Relaxed point defects in Ca2HfY2Si3O13 (P-1)

Each is one defect in a periodic cell, named by the atoms that it adds and removes. Nearby atoms may have rearranged, and its site needn't be the most stable one. Unless it was free, the lattice is the bulk crystal's, which may come from another functional.

One Si vacancy (Ca12Hf6O78Si17Y12, charge -4), loosely relaxed in r2SCAN+rVV10:
125
Lattice="-4.6835 6.5733 -7.9441 -4.4098 6.9008 7.9448 9.2774 6.7374 0.0008" pbc="T T T"
O -2.937 9.493 -6.164
O -2.709 7.036 -5.957
O 1.684 11.872 -5.726
Ca 0.276 9.901 -5.556
O 4.018 13.023 -5.207
Ca -0.058 13.357 -5.18
O 3.89 10.464 -5.137
Si -2.722 8.368 -5.002
Si 3.022 11.802 -4.82
O 1.779 8.183 -4.683
O 1.839 14.934 -4.672
O -4.068 8.37 -4.12
O -1.36 8.454 -4.148
O -3.288 4.838 -3.768
O -0.579 4.997 -3.795
O -3.223 11.495 -3.83
O -0.498 11.59 -3.825
O 2.852 11.835 -3.199
Si 1.607 8.233 -3.072
Si 1.592 14.99 -3.053
Si -1.856 11.575 -2.983
Si -1.921 4.957 -2.933
O 0.855 16.398 -2.777
Ca -4.575 6.693 -2.687
O 0.792 9.572 -2.673
Ca 4.447 10.028 -2.738
Ca -4.804 10.051 -2.715
O 0.614 13.767 -2.653
O 0.626 7.022 -2.626
Ca -4.384 13.494 -2.564
O 2.963 8.214 -2.165
O 2.953 14.956 -2.129
O -1.979 12.884 -2.011
Y 0.965 4.93 -1.893
O -2.054 6.251 -1.931
Y -1.086 8.343 -1.862
Y 0.988 11.678 -1.911
Y 1.068 18.407 -1.869
O -1.789 3.833 -1.752
Y 8.135 8.344 -1.803
O -1.728 10.487 -1.781
O -3.426 15.234 -1.733
Y -1.381 15.074 -1.559
O -3.563 8.508 -1.479
O 5.675 8.541 -1.474
O 4.963 5.128 -0.841
O -4.17 11.785 -0.835
O 5.022 11.843 -0.847
O 2.66 3.725 -0.689
O -6.436 10.411 -0.686
O 2.799 10.383 -0.685
O 2.499 6.248 -0.49
O 2.562 12.94 -0.467
O -6.616 12.961 -0.511
O 0.268 1.704 -0.088
Si 3.517 5.007 -0.111
O 0.364 8.355 -0.074
Si -5.617 11.725 -0.105
Si 3.584 11.706 -0.096
O 0.496 15.21 -0.063
Hf -2.211 5.111 -0.014
Hf 2.332 8.358 0.026
Hf -2.079 11.936 -0.04
Hf -6.707 15.111 0.032
Hf 2.401 15.106 0.022
Hf -2.049 18.495 0.015
O -0.245 5.084 0.078
Si -3.395 8.499 0.109
Si 5.822 8.493 0.118
O -0.084 11.665 0.068
O -0.052 18.661 0.103
O -1.913 13.819 0.386
O -2.389 7.239 0.469
O 6.87 7.286 0.481
O -2.562 9.778 0.704
O 6.623 9.826 0.683
O -2.227 16.706 0.72
O -4.82 8.385 0.882
O 4.386 8.364 0.873
O -5.028 15.181 0.965
O 3.616 4.975 1.482
O -5.517 11.715 1.49
O 3.712 11.685 1.496
O 1.947 9.651 1.733
Y 1.202 5.108 1.844
Y 1.269 11.858 1.845
Y -0.91 15.262 1.774
O 2.062 16.416 1.77
Y -0.86 1.782 1.869
O 2.175 7.222 1.935
Y -0.854 8.541 1.877
Y 1.316 18.596 1.873
O 2.254 13.963 1.957
O -2.846 5.248 2.141
O -2.767 11.989 2.167
Ca -4.493 13.584 2.524
O -0.517 6.416 2.603
O -0.699 3.862 2.749
Ca -4.279 10.193 2.714
O -0.601 10.618 2.72
O -0.402 13.168 2.721
Ca 4.714 13.545 2.68
Ca 4.919 10.151 2.777
Si 2.026 8.532 2.933
Si 2.118 15.281 2.936
Si -1.51 5.231 3.078
Si -1.428 11.966 3.091
O -2.677 8.36 3.251
O 0.607 8.494 3.66
O 3.35 8.646 3.827
O 0.77 15.269 3.778
O 3.478 15.386 3.8
O 1.547 11.688 4.135
O 4.248 11.898 4.139
O -1.708 5.288 4.684
O -1.635 12.002 4.702
Si -2.861 8.421 4.868
Si 2.895 11.885 4.991
O -3.706 9.78 5.169
Ca 0.301 13.581 5.23
O -3.852 7.208 5.289
Ca 0.06 10.156 5.3
O -1.531 8.424 5.787
O 2.718 13.226 5.901
O 3.1 10.82 6.197

One Si vacancy (Ca12Hf6O78Si17Y12, charge -3, atomic moments summing to 0.8 μB), loosely relaxed in r2SCAN+rVV10:
125
Lattice="-4.6835 6.5733 -7.9441 -4.4098 6.9008 7.9448 9.2774 6.7374 0.0008" pbc="T T T"
O -2.919 9.492 -6.18
O -2.685 7.038 -5.971
O 1.688 11.863 -5.748
Ca 0.269 9.9 -5.563
O 4.024 13.02 -5.22
Ca -0.044 13.353 -5.209
O 3.884 10.462 -5.149
Si -2.717 8.37 -5.012
Si 3.021 11.804 -4.832
O 1.779 8.182 -4.683
O 1.849 14.91 -4.658
O -1.352 8.466 -4.163
O -4.062 8.362 -4.132
O -3.289 4.829 -3.768
O -0.582 4.998 -3.803
O -3.228 11.48 -3.829
O -0.49 11.614 -3.829
O 2.841 11.84 -3.211
Si 1.604 8.229 -3.071
Si -1.854 11.604 -2.995
Si 1.616 14.978 -3.043
Si -1.921 4.952 -2.935
O 0.865 16.38 -2.753
Ca -4.556 6.682 -2.685
O 0.787 9.57 -2.677
Ca -4.795 10.025 -2.717
Ca 4.438 10.029 -2.741
O 0.613 7.025 -2.627
Ca -4.488 13.393 -2.623
O 0.616 13.779 -2.606
O 2.954 8.212 -2.154
O -2.013 12.935 -2.056
O 2.974 14.941 -2.121
Y 0.935 4.936 -1.885
O -2.056 6.25 -1.934
Y -1.091 8.358 -1.864
Y 0.994 11.656 -1.903
Y 1.068 18.413 -1.868
Y 8.131 8.333 -1.801
O -1.707 10.531 -1.778
O -1.772 3.836 -1.747
O -3.479 15.236 -1.672
Y -1.204 15.049 -1.602
O -3.536 8.515 -1.478
O 5.677 8.545 -1.476
O 4.942 5.123 -0.862
O -4.172 11.784 -0.849
O 5.014 11.835 -0.843
O 2.654 3.729 -0.713
O -6.433 10.399 -0.688
O 2.778 10.379 -0.667
O 2.474 6.252 -0.468
O 2.558 12.935 -0.454
O -6.613 12.952 -0.53
O 0.266 1.696 -0.089
Si 3.503 5.011 -0.118
O 0.358 8.36 -0.067
Si -5.618 11.715 -0.111
Si 3.579 11.698 -0.086
Hf -2.085 11.956 -0.063
O 0.499 15.213 -0.073
Hf -2.216 5.116 -0.016
Hf 2.322 8.356 0.04
Hf -6.706 15.104 0.021
Hf 2.424 15.101 0.034
Hf -2.058 18.491 0.002
O -0.251 5.096 0.101
Si -3.372 8.501 0.114
Si 5.814 8.498 0.118
O -0.095 11.688 0.08
O -0.058 18.63 0.093
O -1.904 13.868 0.312
O -2.37 7.24 0.476
O 6.859 7.289 0.482
O -2.536 9.779 0.706
O 6.61 9.832 0.694
O -2.249 16.687 0.696
O -4.806 8.385 0.875
O 4.375 8.371 0.874
O -4.988 15.167 0.888
O 3.613 4.974 1.475
O -5.517 11.711 1.483
O 3.708 11.668 1.507
Y 1.21 5.108 1.849
O 1.89 9.638 1.774
Y 1.273 11.863 1.85
Y -0.915 15.274 1.784
O 2.063 16.412 1.765
Y -0.868 1.78 1.861
Y -0.833 8.553 1.89
Y 1.318 18.593 1.87
O 2.163 7.228 1.984
O 2.26 13.964 1.957
O -2.835 5.264 2.149
O -2.764 12.011 2.129
Ca -4.513 13.587 2.519
O -0.695 3.868 2.745
O -0.497 6.441 2.666
Ca -4.277 10.193 2.711
O -0.41 13.17 2.694
Ca 4.71 13.541 2.687
Ca 4.955 10.156 2.774
O -0.618 10.61 2.772
Si 2.114 15.282 2.936
Si 2.05 8.537 2.982
Si -1.501 5.236 3.083
Si -1.443 11.983 3.078
O -2.669 8.361 3.245
O 0.689 8.516 3.831
O 3.394 8.662 3.842
O 0.761 15.269 3.772
O 3.471 15.384 3.805
O 1.531 11.691 4.144
O 4.244 11.879 4.147
O -1.693 5.282 4.694
O -1.657 12.029 4.691
Si -2.868 8.421 4.858
Si 2.888 11.856 4.996
O -3.703 9.782 5.165
Ca 0.305 13.599 5.239
O -3.853 7.203 5.277
Ca -0.063 10.24 5.262
O -1.53 8.42 5.773
O 2.73 13.188 5.928
O 3.072 10.758 6.18

One interstitial O atom (Ca12Hf6O79Si18Y12, charge -2), loosely relaxed in r2SCAN+rVV10:
127
Lattice="-4.6835 6.5733 -7.9441 -4.4098 6.9008 7.9448 9.2774 6.7374 0.0008" pbc="T T T"
O -2.83 9.485 -6.173
O -2.56 7.061 -5.995
O 1.702 11.776 -5.805
Ca -0.094 6.629 -5.259
O 4.022 13.005 -5.301
Ca 0.164 10.009 -5.219
O 3.881 10.437 -5.186
Si -2.711 8.356 -4.999
Si 3.035 11.792 -4.871
O 1.804 8.197 -4.694
O 1.874 14.912 -4.662
O -4.07 8.325 -4.161
O -1.361 8.481 -4.13
O -3.306 4.845 -3.802
O -0.596 4.955 -3.812
O -3.2 11.56 -3.808
O -0.485 11.74 -3.785
O 2.833 11.849 -3.259
Si 1.596 8.225 -3.079
Si 1.678 14.972 -3.054
Si -1.941 4.953 -2.956
Si -1.847 11.685 -2.947
O 0.769 9.592 -2.762
Ca -4.538 6.681 -2.652
O 0.585 7.014 -2.702
Ca -4.756 10.037 -2.749
Ca 4.425 10.035 -2.72
Ca -4.472 13.415 -2.682
O 0.866 16.347 -2.729
O 0.685 13.78 -2.59
Ca 4.726 6.704 -2.542
O 2.925 8.191 -2.148
O 3.017 14.967 -2.12
O -2.068 6.243 -1.948
Y 1.021 11.655 -1.87
O -1.991 12.981 -1.941
Y 1.079 18.425 -1.862
O -1.792 3.825 -1.795
Y 0.926 4.901 -1.849
Y -1.063 8.329 -1.802
Y 8.083 8.373 -1.789
O -1.704 10.565 -1.758
Y -1.03 15.091 -1.835
O -3.522 8.528 -1.49
O 5.705 8.59 -1.509
O -3.446 15.234 -1.495
O 4.994 4.772 -0.913
O -4.197 11.813 -0.858
O 4.998 11.801 -0.838
O 2.699 3.712 -0.658
O -6.466 10.406 -0.669
O 2.73 10.404 -0.688
O -6.652 12.957 -0.481
O 2.569 12.952 -0.468
O 2.121 6.066 -0.357
O 0.318 1.662 -0.096
Si 3.589 5.213 -0.099
O 4.261 6.918 -0.107
O 0.417 8.333 -0.094
Si -5.637 11.72 -0.102
Si 3.564 11.684 -0.074
O 0.426 15.143 -0.068
Hf 2.292 1.729 0.014
Hf -2.237 5.019 -0.021
Hf 6.968 5.093 -0.016
Hf -2.136 11.847 -0.025
Hf 2.388 15.088 0.037
O -0.306 4.966 0.12
Hf 2.487 8.236 0.054
Si 5.672 8.4 0.1
Si -3.382 8.489 0.103
O -0.176 11.813 0.104
Si -3.326 15.225 0.099
O -0.137 18.559 0.1
O 6.798 7.228 0.516
O -2.367 7.251 0.472
O -2.319 13.97 0.48
O 6.737 9.714 0.6
O -2.552 9.803 0.671
O -2.462 16.501 0.684
O -4.822 8.391 0.863
O -4.759 15.12 0.858
O 4.387 8.911 1.016
O 3.639 4.924 1.501
O -5.501 11.691 1.491
O 3.677 11.713 1.524
Y -0.939 1.802 1.848
Y 1.259 5.123 1.761
O 1.832 9.627 1.756
Y -7.943 11.877 1.834
O 1.994 16.395 1.773
Y -0.774 8.539 1.852
Y 1.271 11.838 1.873
O 2.225 13.969 1.945
Y -0.776 15.257 1.9
O 2.28 7.227 2.014
O -2.808 5.228 2.127
O -2.767 11.972 2.15
Ca 4.635 6.798 2.53
O -0.464 6.427 2.627
O -0.441 13.165 2.648
Ca -4.271 10.163 2.73
Ca 4.725 13.53 2.683
O -0.657 3.849 2.775
Ca 4.982 10.209 2.786
O -0.612 10.604 2.776
Si 2.056 8.558 2.963
Si 2.101 15.266 2.951
Si -1.465 5.226 3.059
Si -1.438 11.968 3.1
O -2.653 8.342 3.253
O 0.686 8.491 3.789
O 3.389 8.723 3.846
O 0.742 15.233 3.789
O 3.453 15.362 3.818
O 1.534 11.715 4.158
O 4.24 11.898 4.195
O -1.689 5.298 4.674
O -1.647 12.035 4.709
Si -2.87 8.398 4.865
Si 2.878 11.842 5.028
O -3.708 9.755 5.179
O -3.874 7.2 5.298
Ca -0.057 10.207 5.277
O -1.538 8.394 5.804
O 2.713 13.15 6.023
O 3.065 10.728 6.205

One interstitial O atom (Ca12Hf6O79Si18Y12, charge -1, atomic moments summing to 0.9 μB), loosely relaxed in r2SCAN+rVV10:
127
Lattice="-4.6835 6.5733 -7.9441 -4.4098 6.9008 7.9448 9.2774 6.7374 0.0008" pbc="T T T"
O -2.871 9.458 -6.197
O -2.555 7.045 -5.981
O 1.704 11.842 -5.828
Ca -0.093 6.622 -5.259
O 4.042 13.016 -5.286
Ca 0.219 9.994 -5.202
O 3.857 10.449 -5.198
Si -2.708 8.36 -5
Si 3.031 11.817 -4.878
O 1.827 8.188 -4.677
O 1.869 14.922 -4.687
O -4.06 8.333 -4.151
O -1.35 8.491 -4.144
O -3.297 4.807 -3.788
O -0.587 4.955 -3.807
O -3.21 11.552 -3.795
O -0.498 11.706 -3.784
O 2.817 11.856 -3.267
Si 1.605 8.217 -3.065
Si 1.673 14.965 -3.074
Si -1.931 4.941 -2.948
Si -1.854 11.669 -2.937
Ca -4.536 6.676 -2.657
O 0.592 7.009 -2.689
O 0.779 9.584 -2.75
Ca -4.771 10.028 -2.737
Ca 4.414 10.041 -2.733
Ca -4.466 13.409 -2.677
O 0.855 16.337 -2.739
Ca 4.708 6.707 -2.58
O 0.667 13.772 -2.635
O 2.929 8.183 -2.114
O 3.004 14.951 -2.134
O -2.074 6.245 -1.957
Y 0.91 4.894 -1.867
Y 1.016 11.661 -1.871
O -1.993 12.977 -1.944
Y 1.074 18.411 -1.864
O -1.728 3.842 -1.764
Y -1.082 8.328 -1.822
Y 8.09 8.355 -1.8
Y -1.039 15.09 -1.84
O -1.707 10.56 -1.744
O -3.525 8.526 -1.491
O 5.738 8.621 -1.54
O -3.462 15.254 -1.492
O 4.912 4.96 -0.884
O -4.2 11.816 -0.847
O 5.003 11.797 -0.832
O 2.688 3.585 -0.69
O -6.456 10.384 -0.678
O 2.706 10.417 -0.695
O -6.666 12.923 -0.461
O 2.567 12.951 -0.466
O 2.311 6.054 -0.427
O 0.322 1.635 -0.111
Si 3.481 4.924 -0.092
O 0.422 8.316 -0.108
Si -5.635 11.69 -0.09
Si 3.564 11.685 -0.075
O 0.424 15.13 -0.091
Hf -2.217 5.054 -0.021
Hf 6.995 5.14 -0.017
Hf 2.432 8.294 0.041
Hf -2.146 11.85 -0.017
Hf -6.821 15.077 0.023
Hf 2.387 15.076 0.032
O -0.265 5.038 0.125
Si -3.387 8.49 0.103
Si 5.744 8.455 0.075
O -0.182 11.814 0.106
Si -3.332 15.235 0.102
O -0.134 18.559 0.101
O 4.44 7.199 0.182
O 6.94 7.304 0.429
O -2.353 7.26 0.464
O -2.306 13.993 0.47
O 6.745 9.763 0.625
O -2.559 9.802 0.679
O -2.511 16.538 0.694
O -4.825 8.379 0.861
O 4.377 9.041 0.937
O -4.763 15.102 0.864
O 3.615 4.86 1.506
O -5.51 11.667 1.502
O 3.672 11.69 1.525
O 1.812 9.622 1.739
Y -0.9 1.812 1.847
Y 1.228 5.116 1.822
O 1.966 16.383 1.757
Y -0.796 8.539 1.86
Y 1.269 11.845 1.868
Y -7.944 11.859 1.852
O 2.224 13.962 1.95
Y -0.774 15.267 1.884
O 2.27 7.228 1.984
O -2.813 5.252 2.135
O -2.767 11.982 2.139
Ca 4.614 6.775 2.599
O -0.47 6.44 2.658
Ca -4.261 10.154 2.738
O -0.441 13.166 2.66
Ca 4.701 13.528 2.686
O -0.657 3.872 2.771
Ca 5.003 10.226 2.815
O -0.62 10.6 2.772
Si 2.05 8.555 2.948
Si 2.092 15.267 2.946
Si -1.48 5.24 3.075
Si -1.444 11.967 3.096
O -2.655 8.324 3.248
O 0.691 8.491 3.788
O 3.394 8.713 3.816
O 0.725 15.239 3.777
O 3.444 15.374 3.81
O 1.516 11.696 4.158
O 4.227 11.885 4.201
O -1.7 5.286 4.687
O -1.657 12.018 4.705
Si -2.869 8.377 4.861
Si 2.86 11.832 5.026
O -3.69 9.747 5.168
Ca -0.062 10.191 5.234
O -3.881 7.185 5.291
O -1.537 8.344 5.8
O 2.688 13.145 6.006
O 3.027 10.731 6.219

One interstitial Ca atom (Ca13Hf6O78Si18Y12, charge +2), loosely relaxed in r2SCAN+rVV10:
127
Lattice="-4.6835 6.5733 -7.9441 -4.4098 6.9008 7.9448 9.2774 6.7374 0.0008" pbc="T T T"
O -2.799 9.421 -6.21
O -2.579 7.009 -6.04
O 1.713 11.773 -5.77
O 4.021 13.014 -5.269
Ca 0.234 9.982 -5.209
O 3.902 10.439 -5.171
Ca 0.053 13.336 -5.213
Si -2.694 8.289 -5.04
Si 3.048 11.787 -4.841
O 1.864 14.958 -4.7
O 1.795 8.067 -4.586
O -4.029 8.353 -4.174
O -1.325 8.408 -4.194
O -3.245 4.991 -3.821
O -0.534 11.691 -3.759
O -0.518 4.965 -3.75
O -3.233 11.616 -3.714
O 2.858 11.83 -3.227
Si 1.673 14.992 -3.086
Si 1.602 8.227 -2.978
Si -1.902 4.973 -2.937
Si -1.858 11.743 -2.875
O 0.759 9.614 -2.79
O 0.812 16.336 -2.757
Ca -4.586 6.709 -2.714
Ca -4.801 10.055 -2.713
Ca 4.558 10.07 -2.725
O 0.697 13.762 -2.669
Ca -4.484 13.451 -2.599
O 0.613 7.071 -2.356
O 3.006 14.999 -2.155
O 2.951 8.292 -2.06
Y 1.039 4.779 -1.978
Y -1.187 8.496 -1.994
O -1.99 3.739 -1.859
Y 8.101 8.316 -1.853
Y 1.02 11.685 -1.857
O -1.979 13.031 -1.887
Y 1.102 18.41 -1.896
O -1.902 6.197 -1.835
Y -1.02 15.097 -1.831
O -1.735 10.618 -1.704
O 5.651 8.436 -1.471
O -3.485 8.53 -1.513
O -3.467 15.246 -1.473
O 5.03 11.91 -0.872
O 4.914 5.161 -0.805
O -4.177 11.832 -0.849
O 2.73 3.64 -0.686
O -6.435 10.411 -0.703
O 2.822 10.5 -0.658
O -6.623 12.953 -0.521
O 2.556 13.015 -0.493
O 2.355 6.16 -0.438
O 0.304 1.606 -0.11
Hf -2.309 4.902 -0.062
Si 3.473 4.99 -0.072
O 0.444 8.845 -0.074
Si -5.615 11.716 -0.106
Si 3.607 11.833 -0.09
O 0.426 15.16 -0.066
Hf 2.454 8.602 0.049
Hf -2.14 11.887 0.026
Hf -6.823 15.062 -0.006
Hf 2.392 15.118 0.028
O -0.304 4.664 0.053
Ca 0.118 6.746 0.079
Si 5.802 8.392 0.11
Si -3.34 8.486 0.088
O -0.175 11.876 0.133
Si -3.35 15.229 0.119
O -0.116 18.517 0.077
O -2.182 7.335 0.423
O 6.834 7.195 0.521
O -2.345 13.993 0.536
O 6.603 9.723 0.658
O -2.611 9.838 0.715
O -2.531 16.532 0.717
O -4.774 8.289 0.825
O 4.377 8.324 0.895
O -4.789 15.114 0.862
O 3.608 4.958 1.531
O -5.5 11.695 1.485
O 3.752 11.777 1.49
O 1.97 7.288 1.806
O 2.06 16.406 1.758
Y 1.327 18.582 1.837
Y -0.897 1.778 1.874
O 2.122 9.743 1.867
Y 1.304 11.903 1.87
O 2.231 13.978 1.931
Y -0.796 15.274 1.911
Y -0.92 8.718 2.002
Y 1.33 4.944 2.051
O -2.821 5.199 2.058
O -2.746 11.973 2.175
O -0.479 6.399 2.398
Ca -4.486 13.494 2.608
Ca -4.315 10.147 2.692
Ca 4.844 10.141 2.736
O -0.414 13.217 2.69
Ca 4.716 13.509 2.714
O -0.634 3.857 2.789
O -0.558 10.675 2.805
Si 2.018 8.498 2.931
Si 2.127 15.272 2.933
Si -1.481 5.241 2.989
Si -1.417 12.023 3.102
O -2.67 8.328 3.25
O 3.362 8.449 3.813
O 0.643 8.517 3.76
O 0.775 15.281 3.78
O 3.481 15.341 3.797
O 1.513 11.782 4.166
O 4.22 11.829 4.185
O -1.679 5.386 4.598
O -1.61 12.051 4.714
Si -2.866 8.36 4.864
Si 2.867 11.843 5.031
O -3.724 9.708 5.158
O -3.867 7.163 5.272
Ca 0.036 10.234 5.272
Ca 0.271 13.604 5.257
O -1.536 8.405 5.789
O 2.769 13.135 6.037
O 2.928 10.7 6.198
Hf 2.599 11.99 7.936

One interstitial Ca atom (Ca13Hf6O78Si18Y12, charge +1, atomic moments summing to 0.8 μB), loosely relaxed in r2SCAN+rVV10:
127
Lattice="-4.6835 6.5733 -7.9441 -4.4098 6.9008 7.9448 9.2774 6.7374 0.0008" pbc="T T T"
O -2.802 9.408 -6.208
O -2.56 7.003 -6.022
O 1.717 11.772 -5.769
O 4.025 13.014 -5.278
Ca 0.229 9.985 -5.202
O 3.91 10.444 -5.163
Ca 0.043 13.335 -5.234
Si -2.69 8.289 -5.027
Si 3.052 11.791 -4.839
O 1.862 14.94 -4.7
O 1.792 8.082 -4.607
O -4.03 8.345 -4.168
O -1.325 8.42 -4.179
O -3.23 5.018 -3.798
O -0.531 11.7 -3.764
O -0.508 4.968 -3.744
O -3.234 11.618 -3.741
O 2.86 11.847 -3.228
Si 1.67 14.99 -3.088
Si 1.61 8.235 -2.996
Si -1.883 4.985 -2.914
Si -1.866 11.753 -2.897
O 0.769 9.623 -2.801
O 0.808 16.336 -2.764
Ca -4.588 6.711 -2.69
Ca -4.792 10.058 -2.725
Ca 4.563 10.079 -2.696
O 0.696 13.765 -2.655
Ca -4.477 13.448 -2.615
O 0.627 7.081 -2.376
O 3.004 15.008 -2.159
O 2.963 8.296 -2.089
Y 1.043 4.774 -1.951
Y -1.166 8.524 -1.958
Y 1.024 11.678 -1.85
O -1.997 13.041 -1.907
Y 1.097 18.407 -1.897
O -1.962 3.75 -1.848
O -1.85 6.21 -1.806
Y 8.105 8.33 -1.844
Y -1.023 15.096 -1.837
O -1.744 10.638 -1.714
O 5.663 8.444 -1.461
O -3.492 8.539 -1.511
O -3.471 15.256 -1.473
O -4.185 11.843 -0.854
O 5.033 11.882 -0.875
O 4.94 5.135 -0.809
O 2.757 3.616 -0.688
O -6.438 10.409 -0.7
O 2.777 10.504 -0.673
O 2.4 6.141 -0.462
O -6.635 12.945 -0.504
O 2.573 13.023 -0.499
O 0.311 1.564 -0.104
Si 3.497 4.971 -0.077
O 0.336 8.909 -0.058
Si -5.618 11.712 -0.103
Si 3.603 11.809 -0.106
O 0.422 15.172 -0.067
Hf -2.248 4.949 -0.027
Ca 0.09 6.747 0.028
Hf 2.384 8.532 0.033
Hf -2.145 11.898 0.016
Hf -6.82 15.051 0.001
Hf 2.391 15.115 0.025
O -0.208 4.588 0.062
Si 5.803 8.407 0.125
Si -3.364 8.505 0.091
O -0.184 11.918 0.123
Si -3.347 15.235 0.118
O -0.11 18.51 0.083
O 6.83 7.19 0.52
O -2.244 7.346 0.457
O -2.333 14.001 0.521
O 6.636 9.714 0.68
O -2.635 9.861 0.709
O -2.526 16.536 0.715
O -4.803 8.323 0.826
O 4.377 8.337 0.901
O -4.781 15.106 0.868
O 3.616 4.942 1.528
O -5.495 11.689 1.488
O 3.74 11.768 1.48
O 1.951 7.267 1.805
O 2.049 16.405 1.765
Y 1.334 18.586 1.85
Y -0.898 1.788 1.869
O 2.095 9.726 1.864
Y 1.302 11.882 1.861
O 2.222 13.976 1.931
Y -0.788 15.277 1.913
Y 1.297 4.941 1.989
Y -0.913 8.709 1.967
O -2.835 5.187 2.094
O -2.745 11.989 2.173
O -0.499 6.392 2.403
Ca -4.49 13.498 2.627
Ca 4.835 10.131 2.71
Ca -4.304 10.152 2.704
O -0.411 13.22 2.694
Ca 4.723 13.507 2.693
O -0.645 3.85 2.808
O -0.56 10.675 2.788
Si 2.007 8.485 2.922
Si 2.127 15.268 2.938
Si -1.487 5.237 3.009
Si -1.414 12.023 3.099
O -2.675 8.338 3.249
O 3.354 8.438 3.806
O 0.636 8.509 3.758
O 0.778 15.282 3.791
O 3.484 15.337 3.797
O 1.511 11.781 4.166
O 4.217 11.828 4.172
O -1.672 5.383 4.62
O -1.605 12.038 4.711
Si -2.867 8.355 4.862
Si 2.868 11.845 5.026
O -3.72 9.703 5.173
O -3.869 7.157 5.266
Ca 0.025 10.225 5.257
Ca 0.266 13.606 5.274
O -1.537 8.387 5.789
O 2.777 13.136 6.034
O 2.945 10.705 6.195
Hf 2.603 11.995 7.938

One interstitial Y atom (Ca12Hf6O78Si18Y13, charge +3), loosely relaxed in r2SCAN+rVV10:
127
Lattice="-4.6835 6.5733 -7.9441 -4.4098 6.9008 7.9448 9.2774 6.7374 0.0008" pbc="T T T"
Hf -2.425 8.218 -7.915
O -2.735 9.506 -6.19
O -2.577 7.082 -6.016
O 1.72 11.808 -5.746
Ca 0.127 9.979 -5.261
O 4.053 13.069 -5.257
Ca -0.111 6.604 -5.225
O 3.907 10.536 -5.09
Si -2.688 8.373 -5.013
Si 3.047 11.891 -4.822
O 1.788 8.121 -4.706
O 1.836 14.764 -4.544
O -4.041 8.388 -4.17
O -1.336 8.433 -4.146
O -3.296 4.89 -3.78
O -0.589 4.922 -3.754
O -3.196 11.726 -3.844
O -0.462 11.714 -3.754
O 2.864 11.933 -3.211
Si 1.593 8.177 -3.092
Si -1.855 11.716 -2.958
Si -1.945 4.944 -2.912
Si 1.642 14.951 -2.941
O 0.735 9.531 -2.83
O 0.801 16.342 -2.778
Ca -4.528 6.709 -2.692
O 0.591 6.991 -2.664
Ca -4.666 10.075 -2.744
Ca 4.518 10.076 -2.662
Ca 4.649 6.72 -2.564
O 0.651 13.806 -2.268
O 2.924 8.247 -2.173
Y 1.103 11.474 -2.021
O 2.998 15.025 -2.03
Y -1.174 15.236 -2.041
Y 0.981 4.93 -1.906
O -2.05 6.235 -1.907
Y -1.127 8.312 -1.863
O -1.961 10.474 -1.885
O -1.886 12.942 -1.86
Y 1.061 18.423 -1.854
Y -1.147 1.631 -1.839
O -1.901 3.799 -1.747
O -3.59 8.439 -1.464
O 5.687 8.503 -1.471
O -3.434 15.291 -1.517
O -4.202 11.956 -0.873
O 4.985 5.092 -0.837
O 4.955 11.912 -0.804
O 2.724 3.672 -0.714
O 2.796 10.361 -0.702
O -6.379 10.525 -0.671
O 2.546 6.217 -0.553
O -6.698 13.02 -0.484
O 2.369 12.857 -0.421
O 0.293 1.689 -0.066
Si 3.539 4.977 -0.11
O 0.356 8.374 -0.126
Hf -2.291 11.623 -0.105
Si 3.521 11.707 -0.07
Si -5.621 11.869 -0.088
O 0.522 15.57 -0.07
Hf -2.216 5.085 -0.01
Hf 2.324 8.319 -0.026
O -0.257 11.462 -0.026
Hf 2.572 15.41 0.046
O -0.247 5.046 0.065
Hf 7.008 5.16 0.056
Si -3.413 8.386 0.112
Si 5.792 8.493 0.121
Y 0.243 13.498 0.141
Si -3.271 15.238 0.081
O -0.117 18.592 0.156
O -2.038 14.13 0.372
O -2.378 7.195 0.517
O 6.786 7.256 0.562
O -2.617 9.726 0.644
O 6.609 9.795 0.723
O -2.575 16.591 0.739
O -4.693 14.988 0.821
O -4.837 8.32 0.909
O 4.348 8.381 0.853
O 3.636 4.961 1.481
O 3.671 11.688 1.533
O -5.47 11.776 1.488
O 1.953 9.577 1.723
Y 1.189 5.096 1.829
O 1.996 14.032 1.773
Y -0.938 1.801 1.914
O 2.132 7.164 1.872
Y -0.837 8.507 1.866
Y -7.919 11.922 1.88
O 2.176 16.488 1.87
O -2.751 11.96 2.005
Y -0.898 15.526 2.042
O -2.829 5.203 2.172
Y 1.463 11.638 2.169
O -0.393 13.127 2.331
Ca 4.666 6.752 2.576
O -0.522 6.44 2.683
Ca -4.374 10.144 2.747
Ca 4.989 10.135 2.739
O -0.561 10.603 2.75
O -0.646 3.865 2.771
Ca -4.465 6.758 2.754
Si 2.048 8.434 2.883
Si -1.416 11.982 2.945
Si 2.058 15.234 2.923
Si -1.499 5.213 3.105
O -2.667 8.394 3.239
O 3.423 8.543 3.72
O 0.722 8.529 3.762
O 0.684 15.24 3.752
O 3.404 15.164 3.797
O 4.161 11.84 4.174
O 1.477 11.788 4.306
O -1.624 12.141 4.549
O -1.692 5.252 4.719
Si -2.865 8.411 4.854
Si 2.876 11.911 5.111
Ca 0.15 6.877 5.207
O -3.728 9.755 5.184
Ca -0.097 10.215 5.236
O -3.847 7.179 5.252
O -1.537 8.414 5.791
O 2.786 13.198 6.094
O 3.025 10.785 6.273
